Relaxed crystal structures

Co4B3 (C2/c), relaxed in r2SCAN:
{"group": "C2/c", "cell": {"a": 6.267, "b": 4.954, "c": 7.533, "beta": 99.57}, "sites": [["Co", "8f", 0.0481, 0.2449, 0.4807], ["Co", "8f", 0.2082, 0.4203, 0.7839], ["B", "4e", 0, 0.918, 0.25], ["B", "8f", 0.2375, 0.0831, 0.9442]]}
